Relaxed crystal structures

SrTa2Cl12 (Pa-3), relaxed in r2SCAN+rVV10:
{"group": "Pa-3", "cell": {"a": 11.787}, "sites": [["Sr", "4a", 0, 0, 0], ["Ta", "8c", 0.2791, 0.2791, 0.2791], ["Cl", "24d", 0.4299, 0.4105, 0.2225], ["Cl", "24d", 0.1309, 0.1767, 0.3494]]}

SrTa2Cl12 (I-42d), relaxed in r2SCAN+rVV10:
{"group": "I-42d", "cell": {"a": 8.515, "c": 22.655}, "sites": [["Sr", "4a", 0, 0, 0], ["Ta", "8d", 0.2646, 0.25, 0.125], ["Cl", "16e", 0.2414, 0.9805, 0.1008], ["Cl", "16e", 0.0574, 0.3027, 0.0535], ["Cl", "16e", 0.4487, 0.2929, 0.0534]]}

SrTa2Cl12 (I-42d), no spin, relaxed in r2SCAN+rVV10:
{"group": "I-42d", "cell": {"a": 11.186, "c": 15.105}, "sites": [["Sr", "4a", 0, 0, 0], ["Ta", "8d", 0.2409, 0.25, 0.125], ["Cl", "16e", 0.086, 0.1114, 0.1689], ["Cl", "16e", 0.1144, 0.6176, 0.8323], ["Cl", "16e", 0.1663, 0.7163, 0.2315]]}

SrTa2Cl12 (I4122), no spin, relaxed in r2SCAN+rVV10:
{"group": "I4_122", "cell": {"a": 8.413, "c": 23.452}, "sites": [["Sr", "4a", 0, 0, 0], ["Ta", "8f", 0.2674, 0.25, 0.125], ["Cl", "16g", 0.2427, 0.9792, 0.098], ["Cl", "16g", 0.0596, 0.3048, 0.0556], ["Cl", "16g", 0.4575, 0.301, 0.058]]}

SrTa2Cl12 (I-42d), relaxed in r2SCAN+rVV10:
{"group": "I-42d", "cell": {"a": 11.185, "c": 15.106}, "sites": [["Sr", "4a", 0, 0, 0], ["Ta", "8d", 0.241, 0.25, 0.125], ["Cl", "16e", 0.0861, 0.1114, 0.1689], ["Cl", "16e", 0.1144, 0.6175, 0.8323], ["Cl", "16e", 0.1663, 0.7163, 0.2315]]}

SrTa2Cl12 (I41/a), no spin, relaxed in r2SCAN+rVV10:
{"group": "I4_1/a", "origin": 1, "cell": {"a": 16.484, "c": 6.855}, "sites": [["Sr", "4a", 0, 0, 0], ["Ta", "8c", 0, 0.25, 0.125], ["Cl", "16f", 0.0154, 0.1285, 0.3141], ["Cl", "16f", 1.0162, 0.1714, 0.8353], ["Cl", "16f", 0.1373, 0.2723, 0.1371]]}

BaTa2O2Cl8 (P4nc), no spin, relaxed in r2SCAN+rVV10:
{"group": "P4nc", "cell": {"a": 9.48, "c": 7.654}, "sites": [["Ba", "2a", 0, 0, 0], ["Ta", "4b", 0, 0.5, 0.2615], ["O", "4b", 0, 0.5, 0.5032], ["Cl", "8c", 0.0651, 0.2566, 0.2536], ["Cl", "8c", 0.2433, 0.5649, 0.2467]]}

SrTa2Cl12 (P4/nbm), relaxed in r2SCAN+rVV10:
{"group": "P4/nbm", "origin": 1, "cell": {"a": 11.778, "c": 6.047}, "sites": [["Sr", "2a", 0, 0, 0], ["Ta", "4e", 0.25, 0.25, 0], ["Cl", "16n", 0.1015, 0.1956, 0.2462], ["Cl", "8m", 0.8727, 0.3727, 0.1789]]}

SrTa2Cl12 (P-4), relaxed in r2SCAN+rVV10:
{"group": "P-4", "cell": {"a": 6.249, "c": 10.721}, "sites": [["Sr", "1a", 0, 0, 0], ["Ta", "2g", 0, 0.5, 0.7363], ["Cl", "4h", 0.1896, 0.2141, 0.2415], ["Cl", "4h", 0.3574, 0.7701, 0.0992], ["Cl", "4h", 0.6581, 0.2159, 0.4083]]}
